Relaxed surfaces of Tl2MoOF5 (I4mm)

Miller indices refer to the conventional cell with roughly a = 6.3 Å, c = 9.1 Å. A slab's termination, or an adsorbate's site, needn't be the most stable one. Unless it was free, the lattice is the bulk crystal's, which may come from another functional.

A (110) slab (15 F, 3 Mo, 3 O and 6 Tl atoms, net moment 3 μB), relaxed in r2SCAN+rVV10 with the first 9 atoms held:
27
Lattice="6.3625 0 0 -0.0544 6.3623 0 0 0 26.0785" pbc="T T F"
F 2.741 0.015 11.77
F 6.317 3.621 11.77
O 2.676 3.655 11.77
Mo 1.476 4.845 11.77
F 0.048 6.261 11.77
F 1.32 4.999 13.71
Tl 1.475 1.691 14.01
Tl 4.629 4.873 14.01
F 4.529 1.818 14.309
O 4.438 1.908 5.843
Mo 4.514 1.833 7.489
F 5.829 0.529 8.06
F 3.276 0.519 8.181
F 5.818 3.082 8.181
F 3.265 3.071 8.287
Tl 1.335 1.643 9.762
F 1.273 5.046 9.843
Tl 4.677 5.013 9.762
F 3.199 3.137 16.042
F 3.067 0.514 16.235
O 5.829 0.529 16.244
Mo 4.611 1.737 16.248
F 5.821 3.291 16.235
Tl 1.407 1.449 18.226
F 4.417 1.929 18.182
Tl 4.871 4.943 18.226
F 0.65 5.664 18.792

A (110) slab (15 F, 3 Mo, 3 O and 6 Tl atoms, net moment 3 μB), relaxed in r2SCAN+rVV10 with the first 11 atoms held:
27
Lattice="6.3625 0 0 -0.0544 6.3623 0 0 0 28.0191" pbc="T T F"
Tl 1.475 1.691 11.77
Tl 4.629 4.873 11.77
F 4.529 1.818 12.069
F 3.162 0.44 14.01
O 5.885 0.474 14.01
Mo 4.685 1.663 14.01
F 3.256 3.08 14.01
F 5.895 3.196 14.01
F 4.529 1.818 15.95
Tl 1.475 1.691 16.249
Tl 4.629 4.873 16.249
F 0.84 5.21 7.977
Tl 4.807 1.684 9.05
F 2.627 0.239 9.601
O 2.746 3.824 9.618
Mo 1.49 4.957 9.736
F 0.033 3.635 10.049
F 6.298 6.341 10.185
F 1.653 5.194 11.676
F 1.653 5.194 16.343
F 6.298 6.341 17.834
F 0.033 3.635 17.97
Mo 1.49 4.957 18.284
F 2.627 0.239 18.418
O 2.746 3.824 18.401
Tl 4.807 1.684 18.969
F 0.84 5.21 20.042

A (110) slab (25 F, 5 Mo, 5 O and 10 Tl atoms, net moment 5 μB), relaxed in r2SCAN+rVV10 with the first 13 atoms held:
45
Lattice="6.3625 0 0 -0.0544 6.3623 0 0 0 36.9785" pbc="T T F"
F 4.529 1.818 15.95
Tl 1.475 1.691 16.249
Tl 4.629 4.873 16.249
F 1.32 4.999 16.549
F 2.741 0.015 18.489
F 6.317 3.621 18.489
O 2.676 3.655 18.489
Mo 1.476 4.845 18.489
F 0.048 6.261 18.489
F 1.32 4.999 20.43
Tl 1.475 1.691 20.729
Tl 4.629 4.873 20.729
F 4.529 1.818 21.028
F 0.45 5.287 8.352
Tl 4.58 1.685 9.339
F 2.325 0.281 9.911
O 2.417 3.87 9.91
Mo 1.172 5.007 10.079
F 6.089 3.688 10.432
F 6.08 0.039 10.613
F 1.435 5.222 12.021
Tl 1.312 1.74 12.083
F 4.203 1.918 12.084
Tl 4.241 4.888 12.151
O 5.755 0.499 13.935
Mo 4.549 1.698 14.025
F 5.732 3.261 13.994
F 3.011 0.485 14.155
F 3.11 3.119 14.224
F 3.011 0.485 22.823
F 3.11 3.119 22.754
O 5.755 0.499 23.043
Mo 4.549 1.698 22.954
F 5.732 3.261 22.984
Tl 4.241 4.888 24.827
Tl 1.312 1.74 24.896
F 4.203 1.918 24.895
F 1.435 5.222 24.958
F 6.08 0.039 26.366
F 6.089 3.688 26.547
Mo 1.172 5.007 26.9
F 2.325 0.281 27.067
O 2.417 3.87 27.069
Tl 4.58 1.685 27.639
F 0.45 5.287 28.627

A (110) slab (25 F, 5 Mo, 5 O and 10 Tl atoms, net moment 5 μB), relaxed in r2SCAN+rVV10 with the first 18 atoms held:
45
Lattice="6.3625 0 0 -0.0544 6.3623 0 0 0 35.0379" pbc="T T F"
F 1.32 4.999 13.71
Tl 1.475 1.691 14.01
Tl 4.629 4.873 14.01
F 4.529 1.818 14.309
F 3.162 0.44 16.249
O 5.885 0.474 16.249
Mo 4.685 1.663 16.249
F 3.256 3.08 16.249
F 5.895 3.196 16.249
F 4.529 1.818 18.19
Tl 1.475 1.691 18.489
Tl 4.629 4.873 18.489
F 1.32 4.999 18.789
F 2.741 0.015 20.729
F 6.317 3.621 20.729
O 2.676 3.655 20.729
Mo 1.476 4.845 20.729
F 0.048 6.261 20.729
O 4.124 2.22 5.94
Mo 4.256 2.088 7.579
F 5.589 0.767 8.056
F 3.042 0.75 8.268
F 5.584 3.314 8.268
F 3.035 3.3 8.457
Tl 1.085 1.792 9.845
Tl 4.526 5.262 9.845
F 0.996 5.321 9.898
O 2.566 3.764 11.64
F 2.608 0.163 11.817
F 6.167 3.753 11.817
Mo 1.362 4.958 11.775
F 6.333 0.03 12.062
Tl 1.546 1.631 22.709
Tl 4.69 4.803 22.709
F 1.284 5.035 22.659
F 4.524 1.823 22.776
F 3.159 0.42 24.721
O 5.913 0.446 24.687
Mo 4.695 1.653 24.712
F 3.276 3.06 24.673
F 5.915 3.2 24.721
Tl 1.49 1.366 26.727
F 4.563 1.784 26.66
Tl 4.955 4.86 26.727
F 0.736 5.578 27.287
